Relaxed point defects in HfTi2O6 (C2/m)

Each is one defect in a periodic cell, named by the atoms that it adds and removes. Nearby atoms may have rearranged, and its site needn't be the most stable one. Unless it was free, the lattice is the bulk crystal's, which may come from another functional.

N in place of one O atom (Hf8NO47Ti16, charge +1), loosely relaxed in r2SCAN:
72
Lattice="3.19 -7.2464 -5.8089 -3.19 -7.2464 5.8089 -9.8204 0 -0.0013" pbc="T T T"
O -0.611 -7.418 -5.308
O -5.451 -8.089 -4.78
O -2.799 -9.121 -4.222
O 2.001 -7.203 -4.143
O -2.924 -5.311 -4.054
O -0.354 -5.414 -3.734
N -5.198 -7.353 -3.566
Ti 0.238 -7.28 -3.65
Ti -4.738 -5.449 -3.591
Ti -4.43 -9.129 -3.469
O -0.08 -9.079 -3.259
O -1.569 -10.889 -2.581
O -1.605 -7.281 -2.596
O -6.477 -5.417 -2.542
Ti -6.933 -10.912 -2.206
Ti -6.913 -7.219 -2.207
Ti -2.095 -5.555 -2.242
Ti -1.788 -9.086 -2.134
Ti -6.891 -3.657 -2.123
O -1.43 -3.736 -2.067
O -6.362 -9.088 -2.013
O -8.701 -10.997 -1.709
O -3.671 -9.079 -1.711
O -8.737 -7.163 -1.734
O -3.866 -5.535 -1.706
O -8.664 -3.684 -1.635
O -5.991 -11.081 -0.588
O -5.996 -7.077 -0.579
O -1.202 -5.741 -0.55
O -1.161 -12.425 -0.54
O -0.932 -9.079 -0.548
O -5.952 -3.818 -0.546
O -0.866 -1.858 -0.475
Hf -5.134 -9.079 -0.215
Hf -0.312 -3.957 -0.202
Hf -5.051 -1.796 -0.222
Hf -4.747 -12.658 0.212
Hf -9.591 -10.843 0.199
Hf -9.58 -7.337 0.17
Hf -4.746 -5.496 0.223
O -8.466 -9.073 0.425
O -8.777 -12.724 0.539
O -8.792 -5.424 0.495
O -3.768 -3.501 0.487
O -3.861 -10.674 0.58
O -3.868 -7.476 0.576
O -1.169 -10.73 1.736
O -5.947 -9.078 1.705
O -1.149 -7.427 1.709
O -6.123 -5.535 1.749
O -1.162 -3.656 1.66
O -3.537 -5.496 2.063
Ti -2.966 -3.62 2.14
O -8.45 -10.802 2.166
Ti -2.931 -10.836 2.174
Ti -7.699 -9.057 2.212
O -8.415 -7.295 2.156
Ti -2.911 -7.315 2.163
Ti -7.932 -5.386 2.167
O -8.39 -3.56 2.201
O -3.383 -9.074 2.622
O -9.651 -5.451 3.214
Ti -5.264 -5.374 3.618
Ti -5.012 -9.076 3.738
Ti -10.072 -7.208 3.653
O -4.625 -7.193 3.749
O -9.449 -9.053 3.776
O -6.865 -9.08 4.035
O -11.853 -7.152 4.084
O -7.034 -5.383 4.115
O -9.151 -7.045 5.251
Hf -3.427 -7.028 5.627

N in place of one O atom (Hf8NO47Ti16, charge +3), relaxed in r2SCAN:
72
Lattice="3.19 -7.2464 -5.8089 -3.19 -7.2464 5.8089 -9.8204 0 -0.0013" pbc="T T T"
O -0.575 -7.401 -5.259
O -2.749 -8.848 -4.179
O 2.075 -7.294 -4.099
O -2.925 -5.572 -4.007
Ti -4.485 -8.999 -3.74
Ti 0.222 -7.295 -3.57
O -0.369 -5.483 -3.598
Ti -4.675 -5.505 -3.529
O -0.149 -9.048 -3.164
O -5.073 -7.313 -3.127
O -1.571 -10.952 -2.659
O -1.574 -3.596 -2.576
Ti -6.925 -7.272 -2.411
Ti -7.051 -10.924 -2.183
Ti -6.97 -3.652 -2.171
Ti -1.928 -9.167 -2.14
Ti -1.98 -5.37 -2.095
O -1.405 -7.244 -1.985
O -6.354 -5.493 -2.019
O -3.778 -9.312 -1.854
O -6.501 -9.058 -1.839
O -8.783 -11.074 -1.668
O -8.62 -7.152 -1.732
O -8.732 -3.615 -1.661
O -3.767 -5.292 -1.592
O -6.074 -11.249 -0.569
O -1.063 -1.907 -0.594
O -1.158 -12.516 -0.528
O -1.14 -9.327 -0.517
O -1.091 -5.197 -0.51
O -6.152 -3.498 -0.417
Hf -5.12 -9.485 -0.267
Hf -5.085 -1.67 -0.286
Hf -0.168 -7.246 -0.209
N -4.827 -7.216 -0.108
Hf -4.878 -4.953 0.117
Hf -9.686 -10.935 0.249
Hf -9.641 -3.525 0.221
Hf -4.741 -12.77 0.257
O -3.812 -7.778 0.359
O -3.83 -10.869 0.543
O -8.781 -8.955 0.509
O -8.753 -5.577 0.484
O -3.829 -3.247 0.519
O -8.721 -1.537 0.513
O -8.833 -12.905 0.681
O -6.061 -9.01 1.519
O -1.146 -7.327 1.62
O -6.103 -5.534 1.689
O -3.45 -5.481 1.735
O -1.189 -10.943 1.83
O -1.184 -3.421 1.785
O -8.404 -3.535 2.008
Ti -7.817 -9.044 2.101
Ti -7.924 -5.442 2.093
O -8.468 -10.899 2.155
Ti -3.014 -10.823 2.227
Ti -2.999 -3.585 2.151
Ti -2.818 -7.181 2.317
O -3.361 -8.977 2.409
O -8.273 -7.261 2.465
O -9.709 -5.389 3.113
Ti -9.96 -7.175 3.531
O -9.522 -9.066 3.632
Ti -5.115 -9.051 3.587
O -4.551 -7.159 3.641
Ti -5.324 -5.396 3.668
O -6.917 -9.073 3.973
O -11.823 -7.063 4.016
O -7.054 -5.384 4.144
O -9.157 -7.034 5.189
Hf -3.373 -7.196 5.571

N in place of one O atom (Hf8NO47Ti16, atomic moments summing to 0.7 μB), loosely relaxed in r2SCAN:
72
Lattice="3.19 -7.2464 -5.8089 -3.19 -7.2464 5.8089 -9.8204 0 -0.0013" pbc="T T T"
Hf -6.463 -7.257 -5.59
O -0.627 -7.41 -5.291
O -2.807 -9.092 -4.187
O -2.886 -5.341 -4.081
O 2.06 -7.263 -3.957
N -5.16 -7.266 -3.778
O -0.311 -5.405 -3.763
Ti -4.573 -9.142 -3.701
Ti -4.669 -5.358 -3.655
Ti 0.178 -7.317 -3.647
O -0.156 -9.106 -3.306
O -1.54 -7.226 -2.603
Ti -6.863 -3.606 -2.255
Ti -6.851 -10.93 -2.218
Ti -1.92 -9.015 -2.177
O -6.296 -5.482 -2.197
O -6.321 -9.016 -2.119
Ti -7.04 -7.245 -2.084
Ti -1.995 -5.483 -2.15
O -1.382 -3.665 -2.074
O -1.44 -10.876 -2.033
O -8.628 -10.896 -1.761
O -3.726 -8.983 -1.776
O -8.642 -3.766 -1.807
O -3.751 -5.503 -1.668
O -8.774 -7.187 -1.622
O -5.955 -11.044 -0.594
O -1.066 -8.859 -0.555
O -1.12 -12.885 -0.531
O -1.08 -5.641 -0.537
O -6.098 -3.616 -0.536
O -1.085 -1.631 -0.54
O -6.179 -7.216 -0.405
Hf -0.177 -10.869 -0.259
Hf -5.096 -9.085 -0.253
Hf -5.122 -1.717 -0.265
Hf -5.125 -5.385 -0.151
Hf -0.165 -3.662 -0.226
Hf -4.7 -12.655 0.186
Hf -9.654 -7.267 0.278
O -3.787 -10.691 0.498
O -8.734 -9.253 0.537
O -3.907 -7.342 0.502
O -3.875 -3.618 0.51
O -8.723 -2.053 0.501
O -8.794 -12.457 0.563
O -8.737 -5.263 0.551
O -6.006 -9.217 1.631
O -1.124 -3.58 1.606
O -1.091 -10.822 1.656
O -6.046 -5.316 1.715
O -1.212 -7.339 1.777
O -8.379 -7.278 2.042
Ti -2.884 -10.825 2.137
Ti -7.757 -9.098 2.127
Ti -3.081 -7.253 2.088
Ti -2.914 -3.644 2.069
Ti -7.849 -5.398 2.182
O -3.398 -5.421 2.419
O -8.291 -10.834 2.583
O -3.343 -9.08 2.55
O -8.252 -3.624 2.572
O -4.817 -7.256 3.194
O -9.687 -5.465 3.218
Ti -5.102 -9.027 3.638
Ti -10.201 -7.192 3.635
Ti -5.17 -5.48 3.634
O -9.541 -8.999 3.685
O -6.929 -8.993 4.031
O -6.975 -5.521 4.123
O -11.898 -7.198 4.225
O -9.18 -7.054 5.246

N in place of one O atom (Hf8NO47Ti16, charge +2, atomic moments summing to 0.7 μB), loosely relaxed in r2SCAN:
72
Lattice="3.19 -7.2464 -5.8089 -3.19 -7.2464 5.8089 -9.8204 0 -0.0013" pbc="T T T"
Hf -6.46 -7.263 -5.593
O -0.676 -7.401 -5.239
O -2.797 -9.105 -4.158
O 1.924 -7.277 -4.073
O -2.91 -5.336 -4.049
Ti -4.539 -9.084 -3.69
O -5.276 -7.281 -3.701
Ti 0.089 -7.296 -3.579
Ti -4.684 -5.406 -3.598
O -0.364 -5.415 -3.631
O -0.139 -9.062 -3.108
O -1.628 -7.222 -2.516
Ti -7.127 -7.089 -2.332
O -6.345 -5.463 -2.224
Ti -6.781 -3.607 -2.168
Ti -6.768 -11.013 -2.115
O -6.589 -8.974 -2.126
Ti -1.962 -9.029 -2.105
Ti -2.011 -5.44 -2.118
O -1.338 -3.604 -2.096
O -1.433 -10.908 -2.016
O -8.612 -3.612 -1.768
O -8.614 -11.028 -1.73
O -3.79 -8.998 -1.743
O -8.792 -7.047 -1.638
O -3.779 -5.404 -1.62
N -6.219 -8.279 -1.016
O -1.05 -1.607 -0.597
O -1.116 -12.908 -0.548
O -5.834 -11.01 -0.546
O -1.162 -8.881 -0.472
O -1.144 -5.552 -0.481
O -5.912 -3.621 -0.514
Hf -5.091 -1.683 -0.251
Hf -0.202 -10.931 -0.213
Hf -0.171 -3.577 -0.21
Hf -4.726 -12.715 0.211
Hf -4.602 -9.245 0.171
Hf -9.685 -7.246 0.246
Hf -4.601 -5.068 0.25
O -3.536 -10.968 0.433
O -8.78 -9.259 0.501
O -4.039 -7.202 0.489
O -8.763 -5.202 0.532
O -8.699 -1.974 0.519
O -8.8 -12.53 0.605
O -3.695 -3.286 0.569
O -1.049 -10.903 1.721
O -6.032 -9.214 1.654
O -6.063 -5.309 1.692
O -1.038 -3.457 1.695
O -1.231 -7.307 1.772
O -8.379 -7.258 1.943
Ti -7.809 -9.099 2.079
O -3.471 -9.109 2.119
Ti -3.067 -7.201 2.09
Ti -7.874 -5.367 2.123
O -3.437 -5.313 2.066
Ti -2.812 -10.903 2.231
Ti -2.764 -3.515 2.238
O -8.276 -10.849 2.558
O -8.262 -3.567 2.597
O -4.728 -7.224 3.178
O -9.658 -5.495 3.221
Ti -5.148 -9.003 3.6
Ti -10.222 -7.22 3.645
O -9.501 -8.982 3.658
Ti -5.251 -5.48 3.663
O -6.924 -8.914 4.014
O -11.969 -7.204 4.134
O -7.01 -5.595 4.113
O -9.254 -7.056 5.271

V in place of one Ti atom (Hf8O48Ti15V, charge +1), loosely relaxed in r2SCAN:
72
Lattice="3.19 -7.2464 -5.8089 -3.19 -7.2464 5.8089 -9.8204 0 -0.0013" pbc="T T T"
Hf -6.444 -7.249 -5.554
O -0.758 -7.248 -5.303
O -2.83 -9.212 -4.125
O 1.985 -7.246 -4.092
O -2.83 -5.281 -4.123
O -5.111 -7.248 -3.83
Ti 0.16 -7.247 -3.753
Ti -4.615 -9.097 -3.652
Ti -4.619 -5.396 -3.657
O -0.137 -9.043 -3.259
O -0.138 -5.451 -3.261
O -1.647 -7.246 -2.621
O -6.505 -8.932 -2.526
O -6.507 -5.556 -2.54
Ti -6.818 -10.774 -2.215
Ti -1.968 -9.002 -2.17
Ti -1.97 -5.489 -2.17
Ti -6.816 -3.717 -2.217
O -1.392 -10.881 -2.055
V -6.944 -7.243 -2.058
O -1.39 -3.611 -2.055
O -8.615 -10.925 -1.765
O -8.614 -3.57 -1.766
O -3.785 -9.019 -1.694
O -3.786 -5.476 -1.694
O -8.585 -7.245 -1.551
O -1.044 -12.865 -0.579
O -5.955 -10.704 -0.575
O -6.034 -7.229 -0.63
O -5.957 -3.791 -0.578
O -1.044 -1.628 -0.577
O -1.105 -8.856 -0.535
O -1.107 -5.633 -0.534
Hf -5.139 -12.676 -0.196
Hf -0.169 -10.888 -0.225
Hf -0.167 -3.608 -0.225
Hf -5.139 -1.815 -0.196
Hf -4.643 -9.206 0.203
Hf -4.646 -5.296 0.2
Hf -9.68 -7.243 0.254
O -8.72 -12.48 0.54
O -3.779 -11.063 0.534
O -3.823 -7.251 0.512
O -3.78 -3.435 0.535
O -8.724 -2.016 0.545
O -8.782 -9.225 0.576
O -8.783 -5.269 0.577
O -1.098 -10.866 1.644
O -1.097 -3.625 1.648
O -6.076 -9.116 1.685
O -6.076 -5.371 1.686
O -1.197 -7.243 1.807
O -3.506 -9.13 2.128
O -8.482 -7.247 2.119
O -3.51 -5.365 2.127
Ti -2.843 -10.962 2.197
Ti -7.845 -9.101 2.171
Ti -3.027 -7.249 2.192
Ti -7.845 -5.392 2.173
Ti -2.847 -3.533 2.196
O -8.265 -10.866 2.577
O -8.268 -3.626 2.577
O -4.734 -7.247 3.218
Ti -5.168 -9.02 3.643
Ti -10.188 -7.245 3.647
Ti -5.168 -5.474 3.642
O -9.51 -9.047 3.694
O -9.511 -5.445 3.695
O -6.944 -8.948 4.093
O -11.958 -7.25 4.119
O -6.947 -5.551 4.091
O -9.402 -7.245 5.379

V in place of one Ti atom (Hf8O48Ti15V, charge -1, atomic moments summing to 1.9 μB), loosely relaxed in r2SCAN:
72
Lattice="3.19 -7.2464 -5.8089 -3.19 -7.2464 5.8089 -9.8204 0 -0.0013" pbc="T T T"
O -0.627 -7.065 -5.274
O 2.088 -7.188 -4.212
O -2.82 -5.547 -4.181
O -2.906 -8.937 -4.007
O -0.303 -9.038 -3.746
Ti -4.578 -5.482 -3.675
Ti -4.739 -9.028 -3.624
Ti 0.357 -7.22 -3.648
O -5.068 -7.222 -3.235
O -0.152 -5.464 -3.249
O -1.584 -10.857 -2.584
O -6.446 -9.167 -2.572
O -1.58 -3.599 -2.592
V -6.789 -7.29 -2.223
Ti -1.91 -5.395 -2.187
Ti -6.974 -10.824 -2.109
Ti -2.059 -9.115 -2.134
O -1.444 -7.291 -2.053
Ti -6.975 -3.583 -2.092
O -6.313 -5.338 -2.024
O -8.677 -7.376 -1.815
O -3.723 -5.325 -1.79
O -8.744 -10.786 -1.622
O -3.814 -9.168 -1.623
O -8.744 -3.543 -1.621
O -1.055 -12.504 -0.557
O -5.921 -7.415 -0.562
O -1.047 -5.256 -0.573
O -6.03 -10.705 -0.475
O -1.106 -9.276 -0.527
O -6.038 -3.392 -0.479
O -1.108 -2.032 -0.52
Hf -0.161 -7.288 -0.283
Hf -5.103 -5.425 -0.259
Hf -5.082 -12.666 -0.242
Hf -9.643 -10.907 0.246
Hf -4.756 -9.017 0.231
Hf -9.642 -3.671 0.247
Hf -4.733 -1.785 0.265
O -8.714 -12.899 0.516
O -3.842 -11.067 0.544
O -8.761 -8.884 0.549
O -3.776 -7.039 0.506
O -8.706 -5.658 0.511
O -3.849 -3.809 0.559
O -8.769 -1.636 0.554
O -1.083 -7.166 1.615
O -6.002 -5.539 1.626
O -1.178 -10.973 1.796
O -6.091 -8.938 1.797
O -1.184 -3.77 1.786
O -8.379 -10.912 2.024
O -3.488 -9.022 2.035
O -8.369 -3.679 2.009
Ti -2.835 -7.211 2.106
Ti -7.762 -5.49 2.126
Ti -3 -10.919 2.162
Ti -7.914 -9.022 2.17
Ti -2.998 -3.683 2.173
O -8.24 -7.231 2.57
O -3.335 -5.478 2.581
O -9.653 -9.091 3.23
Ti -10 -7.299 3.626
Ti -5.096 -5.402 3.629
Ti -5.253 -9.11 3.684
O -9.492 -5.408 3.741
O -4.616 -7.296 3.768
O -11.819 -7.371 4.011
O -6.91 -5.346 4.021
O -7.004 -9.158 4.193
O -9.161 -7.434 5.253
Hf -3.368 -7.289 5.556

V in place of one Ti atom (Hf8O48Ti15V, charge -3, atomic moments summing to 3.7 μB), loosely relaxed in r2SCAN:
72
Lattice="3.19 -7.2464 -5.8089 -3.19 -7.2464 5.8089 -9.8204 0 -0.0013" pbc="T T T"
Hf -6.47 -7.257 -5.597
O -0.597 -7.213 -5.295
O -2.882 -9.16 -4.08
O 1.982 -7.238 -4.058
O -2.877 -5.351 -4.101
O -0.332 -9.105 -3.679
O -5.269 -7.239 -3.748
O -0.326 -5.359 -3.662
Ti -4.668 -9.091 -3.599
Ti -4.666 -5.408 -3.634
Ti 0.199 -7.236 -3.537
O -1.59 -7.235 -2.57
V -6.979 -7.247 -2.264
Ti -6.802 -10.94 -2.21
Ti -1.984 -9.022 -2.175
Ti -1.98 -5.47 -2.165
Ti -6.792 -3.571 -2.207
O -1.4 -10.855 -2.055
O -6.277 -9.042 -2.119
O -6.275 -5.453 -2.12
O -1.396 -3.632 -2.035
O -8.615 -10.807 -1.785
O -8.609 -3.68 -1.775
O -3.752 -8.923 -1.685
O -8.813 -7.249 -1.672
O -3.751 -5.576 -1.697
O -5.967 -11.007 -0.553
O -1.031 -8.885 -0.563
O -1.05 -5.619 -0.565
O -5.984 -3.467 -0.555
O -1.086 -12.862 -0.546
O -1.106 -1.621 -0.542
O -6.202 -7.241 -0.382
Hf -0.169 -10.864 -0.255
Hf -5.169 -9.015 -0.198
Hf -5.167 -5.455 -0.193
Hf -0.156 -3.628 -0.229
Hf -4.649 -12.57 0.218
Hf -9.598 -7.244 0.233
Hf -4.696 -1.828 0.201
O -3.773 -10.705 0.515
O -8.704 -9.286 0.518
O -8.738 -5.233 0.53
O -3.799 -3.775 0.514
O -8.762 -12.489 0.552
O -3.943 -7.241 0.55
O -8.793 -1.985 0.561
O -1.084 -10.91 1.627
O -1.096 -3.599 1.631
O -6.01 -9.224 1.7
O -1.213 -7.243 1.702
O -6.024 -5.267 1.696
O -8.33 -7.26 1.981
Ti -3.016 -7.242 2.122
Ti -2.839 -10.803 2.18
Ti -7.831 -9.105 2.161
Ti -7.834 -5.401 2.2
Ti -2.867 -3.674 2.151
O -3.345 -9.056 2.526
O -3.345 -5.43 2.52
O -8.271 -3.618 2.539
O -8.228 -10.892 2.587
O -9.657 -9.026 3.233
O -4.842 -7.249 3.223
O -9.644 -5.506 3.322
Ti -5.171 -9.014 3.615
Ti -5.168 -5.467 3.608
Ti -10.126 -7.275 3.714
O -6.975 -9.016 4.124
O -6.974 -5.469 4.137
O -11.883 -7.253 4.217
O -9.177 -7.372 5.265

V in place of one Ti atom (Hf8O48Ti15V, charge -2, atomic moments summing to 2.8 μB), loosely relaxed in r2SCAN:
72
Lattice="3.19 -7.2464 -5.8089 -3.19 -7.2464 5.8089 -9.8204 0 -0.0013" pbc="T T T"
O -0.641 -7.068 -5.263
O 2.092 -7.179 -4.261
O -2.813 -5.535 -4.175
O -2.895 -8.966 -4.006
O -0.288 -9.032 -3.738
Ti -4.579 -5.49 -3.667
Ti -4.742 -9.01 -3.619
Ti 0.384 -7.217 -3.622
O -4.958 -7.221 -3.194
O -0.149 -5.466 -3.237
O -1.577 -10.859 -2.581
O -6.45 -9.162 -2.589
O -1.573 -3.593 -2.599
V -6.837 -7.288 -2.337
Ti -1.915 -5.392 -2.185
Ti -6.973 -10.817 -2.104
Ti -2.071 -9.118 -2.13
O -6.302 -5.356 -2.069
Ti -6.969 -3.599 -2.099
O -1.498 -7.288 -2.034
O -8.725 -7.39 -1.783
O -3.717 -5.266 -1.781
O -8.747 -10.78 -1.614
O -3.815 -9.203 -1.617
O -8.739 -3.548 -1.614
O -1.055 -12.504 -0.564
O -1.049 -5.248 -0.569
O -6.024 -10.69 -0.468
O -1.116 -9.281 -0.521
O -5.897 -7.415 -0.544
O -6.036 -3.423 -0.487
O -1.107 -2.035 -0.526
Hf -0.186 -7.29 -0.28
Hf -5.114 -5.472 -0.28
Hf -5.076 -12.67 -0.229
Hf -9.642 -10.908 0.248
Hf -4.798 -8.956 0.206
Hf -9.634 -3.671 0.249
Hf -4.725 -1.781 0.278
O -8.717 -12.904 0.515
O -3.831 -11.1 0.54
O -3.741 -7.013 0.497
O -8.712 -5.662 0.517
O -8.777 -8.884 0.562
O -3.848 -3.799 0.569
O -8.77 -1.626 0.552
O -1.079 -7.161 1.635
O -5.996 -5.542 1.628
O -1.185 -10.972 1.789
O -6.102 -8.937 1.809
O -1.181 -3.776 1.785
O -8.39 -10.907 2.021
O -3.499 -9.015 2.022
O -8.361 -3.683 2.001
Ti -3.012 -10.918 2.148
Ti -2.831 -7.212 2.115
Ti -7.76 -5.487 2.124
Ti -7.924 -9.028 2.178
Ti -2.996 -3.678 2.17
O -8.244 -7.23 2.576
O -3.33 -5.479 2.589
O -9.653 -9.093 3.243
Ti -9.992 -7.297 3.629
Ti -5.095 -5.4 3.619
Ti -5.254 -9.113 3.678
O -4.614 -7.297 3.763
O -9.489 -5.406 3.756
O -11.815 -7.377 4.006
O -6.909 -5.35 4.018
O -7.004 -9.16 4.198
O -9.167 -7.443 5.261
Hf -3.361 -7.285 5.542

V in place of one Ti atom (Hf8O48Ti15V, atomic moments summing to 0.9 μB), loosely relaxed in r2SCAN:
72
Lattice="3.19 -7.2464 -5.8089 -3.19 -7.2464 5.8089 -9.8204 0 -0.0013" pbc="T T T"
O -0.602 -7.068 -5.3
O 2.093 -7.181 -4.206
O -2.815 -5.555 -4.186
O -2.91 -8.929 -4.02
O -0.302 -9.027 -3.757
Ti 0.344 -7.204 -3.705
Ti -4.568 -5.494 -3.681
Ti -4.728 -9.013 -3.624
O -5.118 -7.219 -3.219
O -0.134 -5.471 -3.231
O -1.582 -10.848 -2.587
O -1.579 -3.609 -2.59
O -6.472 -9.099 -2.549
V -6.839 -7.298 -2.18
Ti -1.906 -5.398 -2.18
Ti -6.971 -10.817 -2.13
Ti -2.049 -9.108 -2.133
Ti -6.971 -3.596 -2.125
O -1.381 -7.292 -2.044
O -6.343 -5.407 -2.005
O -8.576 -7.353 -1.79
O -3.726 -5.357 -1.788
O -8.725 -10.787 -1.624
O -3.806 -9.146 -1.622
O -8.724 -3.547 -1.624
O -1.053 -12.509 -0.564
O -5.948 -7.428 -0.589
O -1.056 -5.261 -0.559
O -6.021 -10.704 -0.504
O -1.1 -9.264 -0.524
O -6.02 -3.423 -0.517
O -1.102 -2.021 -0.531
Hf -5.089 -12.659 -0.247
Hf -0.159 -7.28 -0.232
Hf -5.089 -5.429 -0.242
Hf -9.643 -10.911 0.238
Hf -4.751 -9.05 0.23
Hf -9.647 -3.656 0.239
Hf -4.746 -1.804 0.242
O -8.704 -12.892 0.515
O -3.808 -7.063 0.526
O -8.715 -5.641 0.524
O -3.846 -11.065 0.551
O -8.756 -8.889 0.555
O -3.848 -3.808 0.554
O -8.761 -1.64 0.558
O -1.1 -7.174 1.601
O -6.011 -5.532 1.621
O -1.178 -10.984 1.783
O -6.093 -8.95 1.782
O -1.183 -3.735 1.782
O -8.391 -10.924 2.047
O -3.491 -9.032 2.04
O -8.396 -3.662 2.047
Ti -2.854 -7.211 2.127
Ti -7.762 -5.487 2.135
Ti -2.995 -10.924 2.169
Ti -7.908 -9.021 2.179
Ti -2.998 -3.679 2.173
O -8.246 -7.229 2.575
O -3.335 -5.47 2.576
O -9.671 -9.098 3.224
Ti -10.006 -7.306 3.629
Ti -5.101 -5.396 3.627
Ti -5.25 -9.113 3.673
O -9.514 -5.404 3.748
O -4.61 -7.293 3.756
O -11.823 -7.367 4.014
O -6.917 -5.341 4.024
O -7.002 -9.154 4.188
O -9.156 -7.431 5.246
Hf -3.355 -7.284 5.561
